Relaxed surfaces of Pt3In2Se2 (R-3m)

Miller indices refer to the conventional cell with roughly a = 5.8 Å, c = 14.2 Å. A slab's termination, or an adsorbate's site, needn't be the most stable one. Unless it was free, the lattice is the bulk crystal's, which may come from another functional.

A (0001) slab (12 In, 18 Pt and 12 Se atoms), relaxed in r2SCAN:
42
Lattice="5.8337 0 0 0 10.1043 0 0 0 28.5655" pbc="T T F"
In 0 0.004 7.057
Se 2.917 8.328 7.746
Se 0 3.466 7.762
Pt 0 1.693 9.508
In 2.917 1.711 9.488
In 0 6.719 9.537
Pt 1.469 9.26 9.552
Pt 4.365 9.26 9.552
Pt 1.433 4.195 9.651
Pt 4.401 4.195 9.651
Pt 2.917 6.767 9.677
Se 0 0.02 11.286
Se 2.917 5.04 11.35
In 0 3.372 11.925
In 2.917 8.422 11.93
Se 2.917 1.664 12.469
Se 0 6.755 12.508
In 0 0 14.283
Pt 2.917 0 14.283
Pt 1.463 2.529 14.253
Pt 4.371 2.529 14.253
Pt 0 5.052 14.283
In 2.917 5.052 14.283
Pt 1.463 7.575 14.313
Pt 4.371 7.575 14.313
Se 0 3.35 16.057
Se 2.917 8.441 16.097
In 2.917 1.683 16.635
In 0 6.732 16.64
Se 2.917 5.064 17.216
Se 0 10.085 17.279
Pt 2.917 3.338 18.888
Pt 1.433 5.91 18.914
Pt 4.401 5.91 18.914
Pt 1.469 0.845 19.013
Pt 4.365 0.845 19.013
In 0 3.386 19.029
Pt 0 8.412 19.058
In 2.917 8.393 19.077
Se 2.917 1.777 20.82
Se 0 6.639 20.803
In 0 10.101 21.509

A (0001) slab (6 In, 9 Pt and 6 Se atoms), relaxed in r2SCAN with the first 7 atoms held:
21
Lattice="5.8337 0 0 -2.9169 5.0521 0 0 0 27.9855" pbc="T T F"
In 0 3.368 11.912
Se 2.917 1.684 12.492
In 0 0 14.283
Pt 2.917 0 14.283
Pt -1.458 2.526 14.283
Pt 1.458 2.526 14.283
Se 0 3.368 16.074
In 0 0 7.073
Se 0 3.368 7.693
In 2.917 1.684 9.542
Pt 0 1.699 9.563
Pt -1.446 4.203 9.563
Pt 1.446 4.203 9.563
Se 0 0 11.292
In 2.917 1.684 16.627
Se 0 0 17.218
Pt 1.483 0.856 18.926
Pt 4.351 0.856 18.926
Pt 2.917 3.34 18.926
In 0 3.368 19.085
Se 2.917 1.684 20.763
